Relaxed crystal structures

Ta2Mo2C3 (R-3m), relaxed in r2SCAN:
{"group": "R-3m", "cell": {"a": 3.113, "c": 29.52}, "sites": [["Ta", "6c", 0, 0, 0.2877], ["Mo", "6c", 0, 0, 0.1255], ["C", "3a", 0, 0, 0], ["C", "6c", 0, 0, 0.4223]]}
